Relaxed structures: amorphous Al0.5P0.5O1.22N0.52 on GaN

The learned potential PET-MAD made the insulator by melting and quenching. DFT then relaxed each cell, the stacks only partly.

A periodic stack with two interfaces, and hydrogen caps where the channel is cut (Al23Ga120H18N146O62P23), relaxed in r2SCAN:
392
Lattice="9.5674 5.5237 0 -9.5674 5.5237 0 0 0 46.2268" pbc="T T T"
Ga -3.16 5.503 0.01
Ga 4.767 8.279 0.038
Ga 1.602 2.662 0.146
Ga -0.031 5.412 0.055
Ga 1.623 8.271 0.121
Ga -1.627 2.743 0.186
N -1.591 10.107 0.41
N -7.916 4.625 0.605
N -4.772 4.606 0.641
N 4.752 4.629 0.577
N 3.201 7.274 0.61
N -6.283 7.369 0.628
N -3.138 7.366 0.601
N -0.035 1.759 0.662
N 1.55 4.508 0.725
N 0.053 7.293 0.694
N 6.332 7.347 0.707
N -1.623 4.591 0.764
Ga -1.59 10.126 2.512
Ga -0.006 1.824 2.612
Ga -7.963 4.618 2.57
Ga -4.785 4.61 2.587
Ga 1.59 4.6 2.628
Ga 4.772 4.611 2.558
Ga 3.193 7.343 2.579
Ga -6.355 7.362 2.59
Ga -3.18 7.365 2.571
Ga 0.003 7.352 2.616
Ga 6.364 7.361 2.63
Ga -1.598 4.611 2.656
N 0 0 3.237
N -4.784 2.762 3.237
N -1.595 2.762 3.237
N 1.595 2.762 3.237
N 4.784 2.762 3.237
N -6.378 5.524 3.237
N -3.189 5.524 3.237
N 0 5.524 3.237
N 3.189 5.524 3.237
N 6.378 5.524 3.237
N -1.595 8.286 3.237
N 1.595 8.286 3.237
Ga 0 0 5.194
Ga -4.784 2.762 5.194
Ga -1.595 2.762 5.194
Ga 1.595 2.762 5.194
Ga 4.784 2.762 5.194
Ga -6.378 5.524 5.194
Ga -3.189 5.524 5.194
Ga 0 5.524 5.194
Ga 3.189 5.524 5.194
Ga 6.378 5.524 5.194
Ga -1.595 8.286 5.194
Ga 1.595 8.286 5.194
N -3.189 1.841 5.834
N 0 1.841 5.834
N 3.189 1.841 5.834
N -7.973 4.603 5.834
N -4.784 4.603 5.834
N -1.595 4.603 5.834
N 1.595 4.603 5.834
N 4.784 4.603 5.834
N 7.973 4.603 5.834
N -3.189 7.365 5.834
N 0 7.365 5.834
N 3.189 7.365 5.834
Ga -3.189 1.841 7.792
Ga 0 1.841 7.792
Ga 3.189 1.841 7.792
Ga -7.973 4.603 7.792
Ga -4.784 4.603 7.792
Ga -1.595 4.603 7.792
Ga 1.595 4.603 7.792
Ga 4.784 4.603 7.792
Ga 7.973 4.603 7.792
Ga -3.189 7.365 7.792
Ga 0 7.365 7.792
Ga 3.189 7.365 7.792
N 0 0 8.432
N -4.784 2.762 8.432
N -1.595 2.762 8.432
N 1.595 2.762 8.432
N 4.784 2.762 8.432
N -6.378 5.524 8.432
N -3.189 5.524 8.432
N 0 5.524 8.432
N 3.189 5.524 8.432
N 6.378 5.524 8.432
N -1.595 8.286 8.432
N 1.595 8.286 8.432
Ga 0 0 10.389
Ga -4.784 2.762 10.389
Ga -1.595 2.762 10.389
Ga 1.595 2.762 10.389
Ga 4.784 2.762 10.389
Ga -6.378 5.524 10.389
Ga -3.189 5.524 10.389
Ga 0 5.524 10.389
Ga 3.189 5.524 10.389
Ga 6.378 5.524 10.389
Ga -1.595 8.286 10.389
Ga 1.595 8.286 10.389
N -3.189 1.841 11.029
N 0 1.841 11.029
N 3.189 1.841 11.029
N -7.973 4.603 11.029
N -4.784 4.603 11.029
N -1.595 4.603 11.029
N 1.595 4.603 11.029
N 4.784 4.603 11.029
N 7.973 4.603 11.029
N -3.189 7.365 11.029
N 0 7.365 11.029
N 3.189 7.365 11.029
H -3.189 1.841 12.049
H 0 1.841 12.049
H 3.189 1.841 12.049
H -7.973 4.603 12.049
H -1.595 4.603 12.049
H 4.784 4.603 12.049
H -3.189 7.365 12.049
H 0 7.365 12.049
H 3.189 7.365 12.049
H -3.189 1.841 16.009
H 0 1.841 16.009
H 3.189 1.841 16.009
H -7.973 4.603 16.009
H -1.595 4.603 16.009
H 4.784 4.603 16.009
H -3.189 7.365 16.009
H 0 7.365 16.009
H 3.189 7.365 16.009
N -3.189 1.841 17.029
N 0 1.841 17.029
N 3.189 1.841 17.029
N -7.973 4.603 17.029
N -4.784 4.603 17.029
N -1.595 4.603 17.029
N 1.595 4.603 17.029
N 4.784 4.603 17.029
N 7.973 4.603 17.029
N -3.189 7.365 17.029
N 0 7.365 17.029
N 3.189 7.365 17.029
Ga 0 0 17.669
Ga -4.784 2.762 17.669
Ga -1.595 2.762 17.669
Ga 1.595 2.762 17.669
Ga 4.784 2.762 17.669
Ga -6.378 5.524 17.669
Ga -3.189 5.524 17.669
Ga 0 5.524 17.669
Ga 3.189 5.524 17.669
Ga 6.378 5.524 17.669
Ga -1.595 8.286 17.669
Ga 1.595 8.286 17.669
N 0 0 19.626
N -4.784 2.762 19.626
N -1.595 2.762 19.626
N 1.595 2.762 19.626
N 4.784 2.762 19.626
N -6.378 5.524 19.626
N -3.189 5.524 19.626
N 0 5.524 19.626
N 3.189 5.524 19.626
N 6.378 5.524 19.626
N -1.595 8.286 19.626
N 1.595 8.286 19.626
Ga -3.189 1.841 20.266
Ga 0 1.841 20.266
Ga 3.189 1.841 20.266
Ga -7.973 4.603 20.266
Ga -4.784 4.603 20.266
Ga -1.595 4.603 20.266
Ga 1.595 4.603 20.266
Ga 4.784 4.603 20.266
Ga 7.973 4.603 20.266
Ga -3.189 7.365 20.266
Ga 0 7.365 20.266
Ga 3.189 7.365 20.266
N -3.189 1.841 22.223
N 0 1.841 22.223
N 3.189 1.841 22.223
N -7.973 4.603 22.223
N -4.784 4.603 22.223
N -1.595 4.603 22.223
N 1.595 4.603 22.223
N 4.784 4.603 22.223
N 7.973 4.603 22.223
N -3.189 7.365 22.223
N 0 7.365 22.223
N 3.189 7.365 22.223
Ga 0 0 22.863
Ga -4.784 2.762 22.863
Ga -1.595 2.762 22.863
Ga 1.595 2.762 22.863
Ga 4.784 2.762 22.863
Ga -6.378 5.524 22.863
Ga -3.189 5.524 22.863
Ga 0 5.524 22.863
Ga 3.189 5.524 22.863
Ga 6.378 5.524 22.863
Ga -1.595 8.286 22.863
Ga 1.595 8.286 22.863
N 0 0 24.82
N -4.784 2.762 24.82
N -1.595 2.762 24.82
N 1.595 2.762 24.82
N 4.784 2.762 24.82
N -6.378 5.524 24.82
N -3.189 5.524 24.82
N 0 5.524 24.82
N 3.189 5.524 24.82
N 6.378 5.524 24.82
N -1.595 8.286 24.82
N 1.595 8.286 24.82
Ga -3.188 1.847 25.44
Ga 7.978 4.605 25.389
Ga 3.196 1.846 25.497
Ga -0.011 1.855 25.453
Ga -4.788 4.611 25.48
Ga -1.606 4.62 25.465
Ga 1.586 4.609 25.527
Ga 4.784 4.595 25.471
Ga -3.199 7.368 25.513
Ga 0.019 7.373 25.492
Ga 3.186 7.357 25.467
Ga 1.602 10.12 25.452
N 8.002 4.626 27.287
N -3.194 1.86 27.367
N -0.06 1.899 27.397
N -7.969 4.617 27.368
N -4.818 4.628 27.431
N 4.813 4.602 27.407
N -1.654 4.693 27.383
N 3.19 7.316 27.389
N 3.196 1.877 27.455
N -3.191 7.418 27.522
N 0.047 7.421 27.462
N 1.55 4.625 27.595
Ga 0.005 0.026 27.911
Ga 6.417 5.546 27.925
Ga -1.666 2.844 28.026
Ga 4.755 8.265 27.986
Ga -1.554 8.362 27.955
Ga 1.56 2.731 28.081
Ga -6.413 5.537 28.063
Ga 3.239 5.52 28.105
Ga -0.109 5.61 28.126
Ga 4.769 2.82 28.231
Ga -3.254 5.573 28.163
Ga 1.683 8.327 28.172
O 7.035 5.484 29.671
O -4.707 2.728 29.791
O -2.019 3.374 29.759
O -1.215 8.836 29.846
O 1.332 2.203 29.879
O 3.771 5.352 29.897
N -9.52 5.52 29.861
O -6.884 5.646 29.895
O -0.88 5.908 29.86
O 2.134 8.392 29.887
O -3.877 5.589 29.996
N 4.697 2.902 30.135
P 8.225 4.854 30.412
P -8.174 6.289 30.422
Al -3.663 3.897 30.665
P 4.121 4.222 30.903
Al -1.143 4.409 30.913
Al -1.023 7.368 30.948
Al 3.474 8.198 31.021
Al -4.09 7.057 31.179
O 0.484 4.247 31.395
O -2.499 7.238 31.721
O 5.341 4.743 31.808
N 2.966 3.943 31.916
N 7.987 4.856 31.945
O -8.161 6.23 31.944
O 0.376 7.263 31.878
O -4.84 3.647 32.008
O -2.412 4.051 32.068
N 2.97 7.181 32.378
P 1.555 4.217 32.485
O 6.424 6.86 32.497
P 6.595 5.355 32.558
O -4.997 7.191 32.761
P 1.542 7.065 32.864
Al -3.543 3.012 33.08
O 1.324 5.498 33.38
Al 1.452 1.408 33.513
O 1.158 3.116 33.492
O 6.548 4.795 33.98
O 1.067 7.873 34.102
P -5.237 7.459 34.239
O 0.181 0.807 34.599
O -6.687 6.883 34.563
N -3.467 2.909 34.841
N 4.178 3.429 34.877
O -4.251 6.693 35.126
Al 5.593 4.518 35.41
Al 0.015 7.648 35.447
O -1.591 7.239 35.643
P -0.032 1.396 35.976
P -3.206 2.031 36.024
Al 2.774 3.122 36.028
O -1.498 1.725 36.243
O 0.94 2.612 36.224
O 5.803 6.101 36.199
O 0.892 6.297 36.191
Al -3.1 7.254 36.34
O 0.185 9.181 36.388
O 2.777 4.79 36.812
O -3.371 9.069 36.861
P 2.013 6.063 37.141
N 0.49 0.496 37.247
O -3.449 2.657 37.426
O 2.859 7.294 37.413
O 3.119 2.051 37.497
P 0.168 9.989 37.655
O -3.614 6.249 37.753
O -5.969 4.739 37.889
O -1.133 5.059 38.041
Al 1.452 1.87 38.107
Al -5.37 6.288 38.19
Al 2.926 8.812 38.414
Al 6.554 4.329 38.457
O 1.282 5.79 38.558
O 0.693 3.371 38.664
N -1.143 9.892 38.682
P 0.125 4.763 38.838
N 1.156 9.372 38.834
Al -2.646 5.312 38.983
Al -3.831 2.224 39.05
O 5.833 5.934 39.252
O 4.035 8.106 39.638
O 1.694 1.063 39.684
N 5.677 3.451 39.844
O -5.163 6.731 39.948
P -0.102 9.363 39.937
N -2.975 3.658 39.954
O -2.711 6.607 40.21
O -0.234 4.996 40.287
Al 4.945 4.991 40.529
P -3.935 7.503 40.48
O -0.436 8.136 40.654
P 0.855 0.946 40.924
O -0.19 2.044 40.989
O 3.388 5.813 40.95
N 0.127 10.561 41.121
Al 3.848 7.574 41.303
P -3.214 3.637 41.54
Al -0.206 3.736 41.469
N 5.684 7.617 41.943
O -4.251 4.682 42.002
O 1.862 1.122 42.158
N -4.071 7.66 42.175
O 2.949 8.943 42.197
N 1.342 4.009 42.322
N 5.522 4.937 42.318
N -1.816 3.963 42.36
Al 2.419 5.53 42.503
O 0.884 6.687 42.517
O 7.711 6.342 42.819
Al -0.738 10.515 42.812
P 6.191 6.35 42.933
O -1.972 9.238 42.905
P -3.496 9.005 42.963
O 3.498 6.885 43.119
Al -4.447 5.963 43.225
P 3.09 8.304 43.586
P 0.421 7.435 43.73
P -7.747 6.469 43.757
P 1.243 3.953 43.903
P -1.835 4.31 43.965
N -9.025 5.503 44.115
N -6.233 5.998 44.166
N -2.987 5.393 44.335
N 2.423 4.957 44.36
O 5.817 6.313 44.431
N -0.917 7.559 44.393
N 1.679 8.216 44.4
O -3.929 8.776 44.426
N 1.461 2.419 44.452
O -5.404 3.306 44.515
N -0.24 4.64 44.459
O -2.144 2.957 44.653
Ga -9.5 5.499 46.043
Ga 3.066 5.41 46.099
Ga -6.292 5.539 46.103
Ga -1.505 8.185 46.103
Ga 6.316 5.576 46.151
Ga -4.688 8.335 46.204

A periodic stack with two interfaces, and hydrogen caps where the channel is cut (Al23Ga120H18N146O62P23), relaxed in r2SCAN:
392
Lattice="9.5674 5.5237 0 -9.5674 5.5237 0 0 0 47.6825" pbc="T T T"
Ga -1.64 2.722 -0.005
Ga -3.31 5.456 0.026
Ga 1.549 8.288 0.012
Ga -0.008 11.039 0.038
Ga 1.526 2.747 0.051
Ga -6.431 5.484 0.086
Ga -4.773 8.248 0.093
Ga -1.643 8.301 0.054
Ga 4.722 8.254 0.114
N 1.552 4.65 0.42
N -0.053 7.333 0.546
N 3.177 1.833 0.606
N -1.645 4.579 0.611
N 4.764 4.576 0.589
N 3.104 7.315 0.638
N -0.024 1.823 0.712
N -4.878 4.56 0.749
N 6.315 7.328 0.673
N -3.205 7.351 0.685
N -1.599 10.11 0.692
N 1.559 10.102 0.717
Ga 1.585 4.628 2.501
Ga -0.007 7.353 2.548
Ga -0.01 1.836 2.615
Ga -4.792 4.598 2.643
Ga -1.593 4.599 2.555
Ga 4.782 4.61 2.571
Ga 7.975 4.603 2.61
Ga -6.379 7.362 2.602
Ga -3.188 7.362 2.62
Ga 3.175 7.356 2.585
Ga 6.376 7.36 2.599
Ga 1.586 10.123 2.627
N 0 0 3.237
N -4.784 2.762 3.237
N -1.595 2.762 3.237
N 1.595 2.762 3.237
N 4.784 2.762 3.237
N -6.378 5.524 3.237
N -3.189 5.524 3.237
N 0 5.524 3.237
N 3.189 5.524 3.237
N 6.378 5.524 3.237
N -1.595 8.286 3.237
N 1.595 8.286 3.237
Ga 0 0 5.194
Ga -4.784 2.762 5.194
Ga -1.595 2.762 5.194
Ga 1.595 2.762 5.194
Ga 4.784 2.762 5.194
Ga -6.378 5.524 5.194
Ga -3.189 5.524 5.194
Ga 0 5.524 5.194
Ga 3.189 5.524 5.194
Ga 6.378 5.524 5.194
Ga -1.595 8.286 5.194
Ga 1.595 8.286 5.194
N -3.189 1.841 5.835
N 0 1.841 5.835
N 3.189 1.841 5.835
N -7.973 4.603 5.835
N -4.784 4.603 5.835
N -1.595 4.603 5.835
N 1.595 4.603 5.835
N 4.784 4.603 5.835
N 7.973 4.603 5.835
N -3.189 7.365 5.835
N 0 7.365 5.835
N 3.189 7.365 5.835
Ga -3.189 1.841 7.792
Ga 0 1.841 7.792
Ga 3.189 1.841 7.792
Ga -7.973 4.603 7.792
Ga -4.784 4.603 7.792
Ga -1.595 4.603 7.792
Ga 1.595 4.603 7.792
Ga 4.784 4.603 7.792
Ga 7.973 4.603 7.792
Ga -3.189 7.365 7.792
Ga 0 7.365 7.792
Ga 3.189 7.365 7.792
N 0 0 8.432
N -4.784 2.762 8.432
N -1.595 2.762 8.432
N 1.595 2.762 8.432
N 4.784 2.762 8.432
N -6.378 5.524 8.432
N -3.189 5.524 8.432
N 0 5.524 8.432
N 3.189 5.524 8.432
N 6.378 5.524 8.432
N -1.595 8.286 8.432
N 1.595 8.286 8.432
Ga 0 0 10.389
Ga -4.784 2.762 10.389
Ga -1.595 2.762 10.389
Ga 1.595 2.762 10.389
Ga 4.784 2.762 10.389
Ga -6.378 5.524 10.389
Ga -3.189 5.524 10.389
Ga 0 5.524 10.389
Ga 3.189 5.524 10.389
Ga 6.378 5.524 10.389
Ga -1.595 8.286 10.389
Ga 1.595 8.286 10.389
N -3.189 1.841 11.029
N 0 1.841 11.029
N 3.189 1.841 11.029
N -7.973 4.603 11.029
N -4.784 4.603 11.029
N -1.595 4.603 11.029
N 1.595 4.603 11.029
N 4.784 4.603 11.029
N 7.973 4.603 11.029
N -3.189 7.365 11.029
N 0 7.365 11.029
N 3.189 7.365 11.029
H -3.189 1.841 12.049
H 0 1.841 12.049
H 3.189 1.841 12.049
H -7.973 4.603 12.049
H -1.595 4.603 12.049
H 4.784 4.603 12.049
H -3.189 7.365 12.049
H 0 7.365 12.049
H 3.189 7.365 12.049
H -3.189 1.841 16.009
H 0 1.841 16.009
H 3.189 1.841 16.009
H -7.973 4.603 16.009
H -1.595 4.603 16.009
H 4.784 4.603 16.009
H -3.189 7.365 16.009
H 0 7.365 16.009
H 3.189 7.365 16.009
N -3.189 1.841 17.029
N 0 1.841 17.029
N 3.189 1.841 17.029
N -7.973 4.603 17.029
N -4.784 4.603 17.029
N -1.595 4.603 17.029
N 1.595 4.603 17.029
N 4.784 4.603 17.029
N 7.973 4.603 17.029
N -3.189 7.365 17.029
N 0 7.365 17.029
N 3.189 7.365 17.029
Ga 0 0 17.669
Ga -4.784 2.762 17.669
Ga -1.595 2.762 17.669
Ga 1.595 2.762 17.669
Ga 4.784 2.762 17.669
Ga -6.378 5.524 17.669
Ga -3.189 5.524 17.669
Ga 0 5.524 17.669
Ga 3.189 5.524 17.669
Ga 6.378 5.524 17.669
Ga -1.595 8.286 17.669
Ga 1.595 8.286 17.669
N 0 0 19.626
N -4.784 2.762 19.626
N -1.595 2.762 19.626
N 1.595 2.762 19.626
N 4.784 2.762 19.626
N -6.378 5.524 19.626
N -3.189 5.524 19.626
N 0 5.524 19.626
N 3.189 5.524 19.626
N 6.378 5.524 19.626
N -1.595 8.286 19.626
N 1.595 8.286 19.626
Ga -3.189 1.841 20.266
Ga 0 1.841 20.266
Ga 3.189 1.841 20.266
Ga -7.973 4.603 20.266
Ga -4.784 4.603 20.266
Ga -1.595 4.603 20.266
Ga 1.595 4.603 20.266
Ga 4.784 4.603 20.266
Ga 7.973 4.603 20.266
Ga -3.189 7.365 20.266
Ga 0 7.365 20.266
Ga 3.189 7.365 20.266
N -3.189 1.841 22.223
N 0 1.841 22.223
N 3.189 1.841 22.223
N -7.973 4.603 22.223
N -4.784 4.603 22.223
N -1.595 4.603 22.223
N 1.595 4.603 22.223
N 4.784 4.603 22.223
N 7.973 4.603 22.223
N -3.189 7.365 22.223
N 0 7.365 22.223
N 3.189 7.365 22.223
Ga 0 0 22.863
Ga -4.784 2.762 22.863
Ga -1.595 2.762 22.863
Ga 1.595 2.762 22.863
Ga 4.784 2.762 22.863
Ga -6.378 5.524 22.863
Ga -3.189 5.524 22.863
Ga 0 5.524 22.863
Ga 3.189 5.524 22.863
Ga 6.378 5.524 22.863
Ga -1.595 8.286 22.863
Ga 1.595 8.286 22.863
N 0 0 24.82
N -4.784 2.762 24.82
N -1.595 2.762 24.82
N 1.595 2.762 24.82
N 4.784 2.762 24.82
N -6.378 5.524 24.82
N -3.189 5.524 24.82
N 0 5.524 24.82
N 3.189 5.524 24.82
N 6.378 5.524 24.82
N -1.595 8.286 24.82
N 1.595 8.286 24.82
Ga -7.97 4.617 25.443
Ga 4.789 4.611 25.434
Ga -3.181 7.362 25.436
Ga 0.014 7.374 25.433
Ga 3.191 1.849 25.463
Ga -3.187 1.859 25.479
Ga -0.007 1.852 25.484
Ga -4.787 4.597 25.469
Ga -1.593 4.596 25.527
Ga 1.607 4.607 25.459
Ga 7.978 4.608 25.476
Ga 3.203 7.366 25.481
N -3.156 1.897 27.403
N 0.016 1.898 27.431
N 3.241 1.92 27.425
N -4.779 4.621 27.401
N 1.658 4.637 27.418
N 4.846 4.638 27.365
N -7.944 4.698 27.356
N -3.122 7.38 27.358
N 0.079 7.413 27.358
N 3.243 7.361 27.426
N 8.004 4.622 27.484
N -1.545 4.628 27.59
Ga -6.334 5.585 28.016
Ga 0.107 5.591 27.992
Ga 6.401 5.59 27.988
Ga -4.679 8.337 27.965
Ga -1.532 8.27 27.985
Ga 1.677 8.364 28.011
Ga 0.041 0.062 28.05
Ga 1.621 2.799 28.053
Ga 3.278 5.53 28.055
Ga -3.212 5.564 28.086
Ga -1.572 2.727 28.245
Ga -4.774 2.807 28.152
O 1.993 8.764 29.724
O -3.729 5.841 29.807
O 0.656 6.2 29.849
O -1.287 7.893 29.811
O -4.433 8.446 29.802
O 1.259 3.006 29.856
O 3.438 5.236 29.916
O -9.268 5.663 29.893
O 6.076 5.733 29.884
O -6.471 5.906 29.882
N -4.477 2.719 29.998
N -1.755 2.163 30.099
Al -7.795 4.796 30.411
P 6.294 7.29 30.494
Al 4.929 4.443 30.733
P -0.507 6.921 30.679
Al -5.212 6.987 30.68
Al 2.181 5.93 31.002
Al -0.435 1.243 31.148
O -1.369 5.786 31.193
P 1.761 3.094 31.339
O 3.307 2.876 31.388
Al -3.067 5.484 31.386
O 1.543 4.533 31.836
O 0.224 7.605 31.796
Al 4.309 8.058 31.796
O 3.026 6.978 31.983
O 5.916 7.187 31.981
O 8.12 5.724 32.124
O 1.437 10.111 32.075
N 0.955 2.017 32.175
O 5.927 4.425 32.225
N -4.499 6.36 32.199
O -3.267 4.353 32.766
N -5.735 3.962 32.922
P 7.194 4.886 33.007
P -4.561 5.13 33.212
P -7.299 4.331 33.356
Al -0.086 8.235 33.418
O -1.554 9.159 33.388
Al 1.462 1.685 33.997
O 1.483 8.702 34.029
N -7.253 5.64 34.19
O -0.635 6.758 34.17
O 6.812 5.627 34.285
N -0.717 4.234 34.598
O -0.098 1.774 34.742
O -4.546 5.599 34.672
P -0.784 5.651 35.164
O 2.603 2.311 35.376
Al -6.043 6.259 35.401
P -0.561 2.956 35.612
Al 7.126 6.338 35.882
O -1.909 2.489 36.138
O 5.498 6.804 36.464
N -1.018 5.976 36.627
O 0.444 3.307 36.687
O 8.276 5.298 36.707
O -6.097 5.545 36.951
O -0.563 8.483 36.964
Al 2.153 2.903 37.145
N 1.156 10.157 37.492
P 4.568 6.402 37.591
P -0.376 9.989 37.62
O 4.076 2.742 37.682
P -0.868 7.129 37.706
P -7.251 5.579 37.97
N 3.313 7.173 37.968
O 1.79 1.485 38.148
N 5.118 5.07 38.23
N 2.429 4.416 38.34
P 3.964 3.995 38.532
N -2.192 7.355 38.481
O 0.314 6.732 38.634
Al 2.034 6.163 38.811
N -0.976 10.047 39.092
O -6.575 5.125 39.28
O -4.213 6.772 39.877
P -2.748 7.14 39.899
N 4.284 3.728 40.238
Al -5.43 5.649 40.45
P -1.117 9.409 40.469
O 1.792 6.292 40.606
N -2.69 8.685 40.695
N -1.814 6.126 40.781
O -0.123 8.343 40.902
Al 0.041 6.614 41.031
P 5.578 4.03 41.311
O -6.444 7.048 41.391
P 3.408 3.064 41.502
N -3.973 4.807 41.58
O -0.976 10.481 41.632
O -6.362 4.574 41.739
N 6.121 5.455 41.718
O 2.142 3.843 41.771
P -2.426 5.22 42.044
O -1.451 4.06 42.221
Al 2.176 5.608 42.204
N 4.601 3.442 42.549
P -5.071 4.347 42.655
P 7.4 5.262 42.672
O 0.517 5.959 42.704
Al -7.083 5.864 42.907
O 3.512 6.049 43.306
N -2.252 5.993 43.425
O 7.886 6.49 43.426
O 1.681 1.693 43.596
O -5.416 5.602 43.641
N -2.3 9.507 43.629
N -4.959 3.183 43.65
Al -0.632 4.981 43.727
O 1.568 10.11 43.801
O 0.119 3.484 44.244
Al 4.066 4.53 44.271
O 2.498 3.893 44.472
P 1.427 2.831 44.569
Al 4.022 7.285 44.642
P 6.711 3.922 45.098
Al -2.392 6.409 45.138
Al -1.347 0.877 45.179
Al -5.007 4.539 45.183
O 5.204 3.472 45.255
P 1.392 10.084 45.317
O -0.754 5.714 45.613
O 3.838 5.827 45.712
N 6.847 5.314 45.844
O -2.111 8.19 45.814
O 1.423 8.606 45.823
N 0.138 10.909 45.82
O -1.606 2.375 45.946
O -6.739 5.131 45.886
O 1.502 2.268 45.977
N -3.81 5.664 45.96
O 4.419 8.434 46.013
Ga -0.161 5.517 47.413
Ga 3.238 5.55 47.502
Ga 6.388 5.52 47.653
